Relaxed structures: P21/c La2SiO5(010) on I-4 BAsO4(100)

2 cells of La2SiO5(010) on 4 of BAsO4(100), with [100] along [010]; the film is strained by +2.5% and −4.2% in the plane and +0.7% along its normal. The learned potential PET-MAD placed the film on the substrate, for up to three pairs of terminations. DFT then relaxed up to 6 Å on each side of the interface, with the rest of the substrate held and the rest of the film rigid, and the same atoms of each slab alone.

The interface (36 As, 36 B, 40 La, 244 O and 20 Si atoms), relaxed in r2SCAN+rVV10:
376
Lattice="-8.8945 0 0 -4.4472 -13.6092 0 0 0 53.76" pbc="T T F"
O -10.385 -9.551 6.761
O -5.938 -9.551 6.761
O -5.938 -2.746 6.761
O -1.49 -2.746 6.761
O -7.971 -7.677 7.452
O -3.524 -7.677 7.452
O -7.971 -0.872 7.452
O -3.524 -0.872 7.452
As -11.061 -8.664 7.9
As -6.614 -8.664 7.9
As -6.614 -1.859 7.9
As -2.167 -1.859 7.9
B -8.757 -7.074 8.396
B -4.31 -7.074 8.396
B -8.757 -0.27 8.396
B -4.31 -0.27 8.396
O -10.047 -7.411 8.645
O -5.6 -7.411 8.645
O -5.6 -0.607 8.645
O -1.153 -0.607 8.645
O -12.642 -12.824 9.105
O -8.195 -12.824 9.105
O -8.195 -6.019 9.105
O -3.748 -6.019 9.105
O -11.795 -9.351 9.3
O -7.348 -9.351 9.3
O -7.348 -2.546 9.3
O -2.9 -2.546 9.3
O -10.142 -11.007 9.581
O -5.695 -11.007 9.581
O -10.142 -4.202 9.581
O -5.695 -4.202 9.581
As -8.924 -11.882 10.332
As -4.477 -11.882 10.332
B -11.128 -10.169 10.284
B -6.681 -10.169 10.284
As -8.924 -5.077 10.332
As -4.477 -5.077 10.332
B -6.681 -3.364 10.284
B -2.234 -3.364 10.284
O -12.133 -10.972 11.015
O -7.686 -10.972 11.015
O -7.686 -4.167 11.015
O -3.239 -4.167 11.015
O -10.395 -9.403 11.308
O -5.947 -9.403 11.308
O -5.947 -2.598 11.308
O -1.5 -2.598 11.308
O -9.627 -12.809 11.55
O -5.18 -12.809 11.55
O -9.627 -6.004 11.55
O -5.18 -6.004 11.55
O -7.902 -7.603 11.815
O -3.455 -7.603 11.815
O -7.902 -0.799 11.815
O -3.455 -0.799 11.815
As -11.118 -8.506 12.542
As -6.671 -8.506 12.542
B -8.894 -6.805 12.542
B -4.447 -6.805 12.542
As -6.671 -1.701 12.542
As -2.224 -1.701 12.542
B -4.447 0 12.542
B 0 0 12.542
O -9.886 -7.603 13.276
O -5.439 -7.603 13.276
O -5.439 -0.798 13.276
O -0.992 -0.798 13.276
O -12.608 -12.811 13.534
O -8.161 -12.811 13.534
O -8.161 -6.006 13.534
O -3.714 -6.006 13.534
O -11.852 -9.409 13.774
O -7.404 -9.409 13.774
O -7.404 -2.604 13.774
O -2.957 -2.604 13.774
O -10.126 -11.005 14.032
O -5.679 -11.005 14.032
O -10.126 -4.2 14.032
O -5.679 -4.2 14.032
As -8.895 -11.908 14.766
As -4.447 -11.908 14.766
B -11.118 -10.207 14.766
B -6.671 -10.207 14.766
As -8.895 -5.103 14.766
As -4.447 -5.103 14.766
B -6.671 -3.402 14.766
B -2.224 -3.402 14.766
O -12.11 -11.005 15.499
O -7.663 -11.005 15.499
O -7.663 -4.2 15.499
O -3.216 -4.2 15.499
O -10.384 -9.409 15.758
O -5.937 -9.409 15.758
O -5.937 -2.604 15.758
O -1.49 -2.604 15.758
O -9.628 -12.811 15.997
O -5.181 -12.811 15.997
O -9.628 -6.006 15.997
O -5.181 -6.006 15.997
O -7.902 -7.603 16.256
O -3.455 -7.603 16.256
O -7.903 -0.798 16.256
O -3.455 -0.798 16.256
As -11.118 -8.506 16.989
As -6.671 -8.506 16.989
B -8.894 -6.805 16.989
B -4.447 -6.805 16.989
As -6.671 -1.701 16.989
As -2.224 -1.701 16.989
B -4.447 0 16.989
B 0 0 16.989
O -9.886 -7.603 17.723
O -5.439 -7.603 17.723
O -5.439 -0.798 17.723
O -0.992 -0.798 17.723
O -12.608 -12.811 17.981
O -8.161 -12.811 17.981
O -8.161 -6.006 17.981
O -3.714 -6.006 17.981
O -11.852 -9.409 18.221
O -7.404 -9.409 18.221
O -7.404 -2.604 18.221
O -2.957 -2.604 18.221
O -10.126 -11.005 18.479
O -5.679 -11.005 18.479
O -10.126 -4.2 18.479
O -5.679 -4.2 18.479
As -8.895 -11.908 19.213
As -4.447 -11.908 19.213
B -11.118 -10.207 19.213
B -6.671 -10.207 19.213
As -8.895 -5.103 19.213
As -4.447 -5.103 19.213
B -6.671 -3.402 19.213
B -2.224 -3.402 19.213
O -12.11 -11.005 19.947
O -7.663 -11.005 19.947
O -7.663 -4.2 19.947
O -3.216 -4.2 19.947
O -10.384 -9.409 20.205
O -5.937 -9.409 20.205
O -5.937 -2.604 20.205
O -1.49 -2.604 20.205
O -9.628 -12.811 20.445
O -5.181 -12.811 20.445
O -9.628 -6.006 20.445
O -5.181 -6.006 20.445
O -7.902 -7.603 20.703
O -3.455 -7.603 20.703
O -7.903 -0.798 20.703
O -3.455 -0.798 20.703
As -11.117 -8.504 21.422
As -6.671 -8.511 21.421
B -8.899 -6.807 21.431
B -4.453 -6.809 21.44
As -6.672 -1.702 21.429
As -2.225 -1.694 21.419
B -4.448 -0.007 21.423
B -4.453 -13.602 21.466
O -9.888 -7.607 22.155
O -5.451 -7.607 22.16
O -5.442 -0.8 22.157
O -1.009 -0.797 22.158
O -8.134 -12.823 22.399
O -8.172 -6.019 22.439
O -12.629 -12.856 22.521
O -3.71 -6.05 22.474
O -7.362 -9.493 22.6
O -11.82 -9.42 22.644
O -7.38 -2.661 22.62
O -2.972 -2.599 22.631
O -10.037 -10.967 22.916
O -10.124 -4.183 22.886
O -5.67 -4.292 22.974
O -5.552 -11.009 23.066
As -8.808 -11.878 23.61
B -11.049 -10.172 23.646
As -8.891 -5.053 23.619
B -2.183 -3.322 23.637
B -6.605 -10.193 23.664
As -4.373 -5.085 23.691
B -6.656 -3.414 23.662
As -4.346 -11.935 23.822
O -11.968 -10.984 24.398
O -7.588 -11.023 24.368
O -7.673 -4.199 24.39
O -3.159 -4.159 24.392
O -1.389 -2.447 24.473
O -10.351 -9.306 24.593
O -6.018 -9.229 24.582
O -5.937 -2.603 24.584
O -9.475 -12.837 24.859
O -9.666 -5.945 24.864
O -5.063 -6.003 24.994
O -4.896 -12.614 25.256
O -7.705 -7.138 25.348
O -2.97 -0.327 25.273
O -3.281 -7.474 25.386
O -7.535 -0.537 25.403
B -4.314 -0.243 25.503
B -9.032 -6.896 25.634
B -4.561 -7.11 25.664
As -6.841 -8.535 25.911
As -1.928 -1.624 25.88
As -11.048 -8.649 26.001
As -6.515 -1.767 25.964
B -12.997 -13.486 26.281
O -4.979 -1.073 26.334
O -5.388 -7.796 26.549
O -9.737 -7.684 26.497
O -7.752 -9.617 26.682
O -0.663 -0.883 26.699
O -2.767 -2.67 26.768
O -7.109 -2.713 27.14
O -11.549 -9.629 27.185
O -12.465 -12.784 27.389
O -10.169 -5.363 27.825
O -9.937 -12.909 28.413
O -7.685 -6.28 28.49
La -8.3 -11.148 28.744
La -4.686 -10.225 28.725
Si -11.502 -12.796 28.767
La -6.212 -4.337 28.826
O -6.065 -12.186 28.909
O -4.028 -5.437 28.913
La -2.498 -3.624 28.921
O -4.591 -2.741 28.918
Si -9.168 -5.811 28.975
O -6.691 -9.489 29.051
O -4.054 -8.043 29.521
O -1.867 -1.234 29.535
O -11.758 -11.422 29.637
O -7.399 -0.371 29.839
O -9.625 -7.006 30.049
O -9.057 -4.478 29.981
Si -6.341 -13.31 30.066
Si -4.186 -6.525 30.102
La -5.089 -1.145 30.373
O -7.863 -12.851 30.546
O -9.053 -9.947 30.528
La -7.378 -7.904 30.473
O -5.689 -6.143 30.662
O -6.701 -3.049 30.681
La -11.085 -8.821 30.927
La -8.835 -2.086 30.911
O -5.361 -13.266 31.369
O -3.163 -6.447 31.369
O -4.319 -10.038 31.498
O -2.1 -3.26 31.512
La -12.168 -12.323 32.115
La -9.918 -5.509 32.209
O -10.021 -13.232 32.395
O -6.773 -9.427 32.382
O -4.531 -2.594 32.38
La -8.422 -11.409 32.461
O -7.795 -6.444 32.479
La -6.188 -4.582 32.487
Si -5.257 -9.847 32.805
Si -3.032 -3.04 32.812
O -10.769 -10.436 32.896
O -8.546 -3.642 32.924
O -10.416 -7.886 33.147
O -8.188 -1.079 33.149
O -5.221 -11.239 33.66
O -2.997 -4.434 33.66
O -4.81 -8.692 33.906
O -2.586 -1.888 33.906
Si -10.346 -9.293 33.995
Si -8.122 -2.489 33.995
La -7.153 -7.75 34.314
La -4.929 -0.946 34.314
O -7.796 -12.678 34.374
O -8.827 -9.73 34.396
O -5.573 -5.873 34.374
O -6.603 -2.926 34.396
La -5.636 -13.6 34.597
La -3.412 -6.796 34.597
O -12.355 -12.524 35.261
O -11.244 -9.121 35.319
O -10.132 -5.72 35.261
O -9.021 -2.317 35.319
La -4.525 -10.198 35.981
La -2.301 -3.394 35.981
O -9.937 -13.132 36.186
O -6.685 -9.274 36.206
O -7.714 -6.327 36.186
O -4.461 -2.469 36.206
La -8.264 -11.153 36.267
La -6.041 -4.349 36.267
Si -11.457 -12.695 36.586
Si -9.234 -5.891 36.586
O -5.923 -12.093 36.672
O -3.699 -5.289 36.672
O -4.107 -7.837 36.919
O -1.884 -1.033 36.919
O -11.471 -11.299 37.439
O -9.248 -4.495 37.439
O -9.66 -7.041 37.683
O -7.436 -0.237 37.683
Si -6.346 -13.245 37.771
Si -4.122 -6.441 37.771
O -8.896 -9.86 38.15
La -7.319 -7.982 38.091
O -6.673 -3.055 38.15
La -5.096 -1.177 38.091
O -7.865 -12.81 38.172
O -5.642 -6.005 38.172
La -11.059 -8.941 38.377
La -8.835 -2.136 38.377
O -4.339 -10.015 39.037
O -2.115 -3.21 39.037
O -5.447 -13.416 39.096
O -3.224 -6.612 39.096
La -12.17 -12.342 39.761
La -9.947 -5.538 39.761
O -10.009 -13.263 39.985
La -8.43 -11.384 40.045
O -6.756 -9.409 39.963
O -7.785 -6.459 39.985
La -6.206 -4.58 40.045
O -4.532 -2.604 39.963
Si -5.236 -9.843 40.363
Si -3.013 -3.039 40.363
O -10.771 -10.443 40.452
O -8.547 -3.638 40.452
O -10.361 -7.895 40.701
O -8.137 -1.09 40.701
O -5.213 -11.243 41.196
O -2.99 -4.439 41.196
O -4.821 -8.697 41.447
O -2.597 -1.892 41.447
Si -10.306 -9.297 41.547
Si -8.083 -2.493 41.547
O -7.787 -12.686 41.93
La -7.164 -7.71 41.867
O -5.564 -5.881 41.93
La -4.94 -0.905 41.867
O -8.801 -9.73 41.974
O -6.577 -2.925 41.974
La -3.432 -6.809 42.143
La -1.208 -0.004 42.143
O -12.364 -12.574 42.775
O -10.14 -5.769 42.775
O -11.219 -9.126 42.866
O -8.995 -2.322 42.866
La -4.555 -10.262 43.415
La -2.332 -3.457 43.415
O -9.908 -12.984 43.741
O -7.684 -6.18 43.741
O -6.698 -9.23 43.818
O -4.474 -2.426 43.818
La -8.22 -11.202 44.021
La -5.996 -4.397 44.021
Si -11.47 -12.618 44.125
Si -9.247 -5.813 44.125
O -5.93 -12.166 44.331
O -4.172 -7.918 44.312
O -3.707 -5.361 44.331
O -1.948 -1.113 44.312
O -11.608 -11.162 44.844
O -9.385 -4.358 44.844
O -9.531 -7.063 45.12
O -7.307 -0.259 45.12
Si -6.371 -13.414 45.353
Si -4.148 -6.61 45.353
La -10.927 -8.874 45.492
La -8.703 -2.07 45.492
La -7.317 -7.933 45.564
La -5.093 -1.128 45.564
O -8.789 -9.676 45.724
O -6.566 -2.871 45.724
O -7.89 -13.019 45.76
O -5.667 -6.215 45.76
O -3.182 -7.109 46.518
O -0.958 -0.305 46.518

The strained slab of P21/c La2SiO5(010) alone (40 La, 100 O and 20 Si atoms), relaxed in r2SCAN+rVV10:
160
Lattice="-8.8945 0 0 -4.4472 -13.6092 0 0 0 32" pbc="T T F"
O -12.203 -11.659 6.642
O -9.98 -4.854 6.642
O -9.717 -12.558 7.4
O -7.494 -5.753 7.4
O -6.592 -9.099 7.474
O -4.369 -2.295 7.474
La -8.065 -10.857 7.646
La -5.842 -4.053 7.647
La -4.463 -9.9 7.666
La -2.24 -3.096 7.665
Si -11.237 -12.158 7.811
Si -9.014 -5.353 7.811
O -5.852 -11.718 8.068
O -3.628 -4.913 8.069
O -3.764 -7.617 8.326
O -1.541 -0.812 8.326
O -11.688 -13.407 8.832
O -11.214 -10.849 8.849
O -9.465 -6.602 8.832
O -8.99 -4.044 8.849
Si -6.141 -12.973 9.061
Si -3.917 -6.169 9.061
La -7.188 -7.57 9.165
La -4.964 -0.766 9.165
O -7.704 -12.615 9.446
O -8.7 -9.524 9.367
O -5.481 -5.81 9.446
O -6.476 -2.72 9.367
La -10.846 -8.514 9.78
La -8.623 -1.71 9.779
O -4.17 -9.658 10.306
O -1.946 -2.854 10.306
O -5.256 -13.022 10.419
O -3.033 -6.218 10.419
La -11.963 -11.961 11.02
La -9.739 -5.156 11.02
O -6.59 -9.054 11.195
O -4.367 -2.25 11.195
O -9.819 -12.887 11.251
La -8.226 -11.06 11.314
O -7.595 -6.082 11.251
La -6.002 -4.256 11.315
Si -5.082 -9.481 11.629
Si -2.858 -2.677 11.629
O -10.57 -10.082 11.729
O -8.347 -3.278 11.728
O -10.174 -7.532 11.982
O -7.951 -0.727 11.982
O -5.027 -10.882 12.481
O -2.804 -4.077 12.481
O -4.617 -8.335 12.726
O -2.393 -1.53 12.726
Si -10.152 -8.936 12.816
Si -7.929 -2.131 12.816
La -6.96 -7.393 13.135
La -4.736 -0.588 13.135
O -7.603 -12.32 13.194
O -8.633 -9.373 13.217
O -5.379 -5.516 13.194
O -6.41 -2.569 13.217
La -5.442 -13.243 13.418
La -3.219 -6.439 13.418
O -12.162 -12.167 14.082
O -11.051 -8.764 14.14
O -9.938 -5.362 14.082
O -8.827 -1.96 14.14
La -4.332 -9.841 14.802
La -2.108 -3.037 14.802
O -9.744 -12.774 15.007
O -6.491 -8.917 15.027
O -7.52 -5.97 15.007
O -4.268 -2.112 15.027
La -8.071 -10.796 15.088
La -5.848 -3.992 15.088
Si -11.264 -12.338 15.407
Si -9.04 -5.533 15.407
O -5.729 -11.736 15.493
O -3.506 -4.931 15.493
O -3.914 -7.48 15.74
O -1.69 -0.675 15.74
O -11.278 -10.942 16.259
O -9.054 -4.137 16.259
O -11.69 -13.489 16.504
O -9.467 -6.684 16.504
Si -6.153 -12.888 16.591
Si -3.929 -6.084 16.591
La -7.126 -7.625 16.912
La -4.902 -0.82 16.912
O -7.672 -12.453 16.993
O -8.703 -9.503 16.971
O -5.448 -5.648 16.993
O -6.479 -2.698 16.971
La -10.865 -8.584 17.197
La -8.642 -1.779 17.197
O -5.254 -13.059 17.917
O -4.145 -9.658 17.858
O -3.03 -6.255 17.917
O -1.922 -2.853 17.858
La -11.977 -11.985 18.582
La -9.753 -5.181 18.582
O -9.816 -12.906 18.805
O -6.563 -9.052 18.784
O -7.592 -6.101 18.805
O -4.339 -2.247 18.784
La -8.236 -11.027 18.866
La -6.013 -4.222 18.866
Si -5.043 -9.486 19.184
Si -2.819 -2.681 19.184
O -10.577 -10.086 19.273
O -8.354 -3.281 19.273
O -10.167 -7.538 19.522
O -7.944 -0.733 19.522
O -5.02 -10.886 20.017
O -2.796 -4.082 20.017
O -4.627 -8.34 20.267
O -2.404 -1.535 20.267
Si -10.113 -8.94 20.368
Si -7.889 -2.136 20.368
La -6.97 -7.352 20.688
La -4.747 -0.548 20.688
O -7.594 -12.329 20.751
O -8.607 -9.373 20.795
O -5.37 -5.524 20.751
O -6.384 -2.568 20.795
La -5.462 -13.256 20.964
La -3.238 -6.451 20.964
O -12.171 -12.217 21.596
O -9.947 -5.412 21.596
O -11.025 -8.769 21.687
O -8.802 -1.965 21.687
La -4.362 -9.905 22.236
La -2.138 -3.1 22.236
O -9.714 -12.627 22.562
O -6.505 -8.873 22.638
O -7.491 -5.823 22.562
O -4.281 -2.069 22.638
La -8.026 -10.845 22.842
La -5.803 -4.04 22.842
Si -11.277 -12.26 22.946
Si -9.053 -5.456 22.946
O -3.978 -7.56 23.133
O -1.755 -0.756 23.133
O -5.737 -11.809 23.152
O -3.513 -5.004 23.152
O -11.415 -10.805 23.665
O -9.191 -4.001 23.665
O -11.561 -13.511 23.941
O -9.337 -6.706 23.941
Si -6.178 -13.057 24.174
Si -3.954 -6.252 24.174
La -10.733 -8.517 24.313
La -8.51 -1.712 24.313
La -7.124 -7.576 24.384
La -4.9 -0.771 24.384
O -8.596 -9.319 24.545
O -6.372 -2.514 24.545
O -7.697 -12.662 24.581
O -5.473 -5.857 24.581
O -5.212 -13.557 25.339
O -2.988 -6.752 25.339
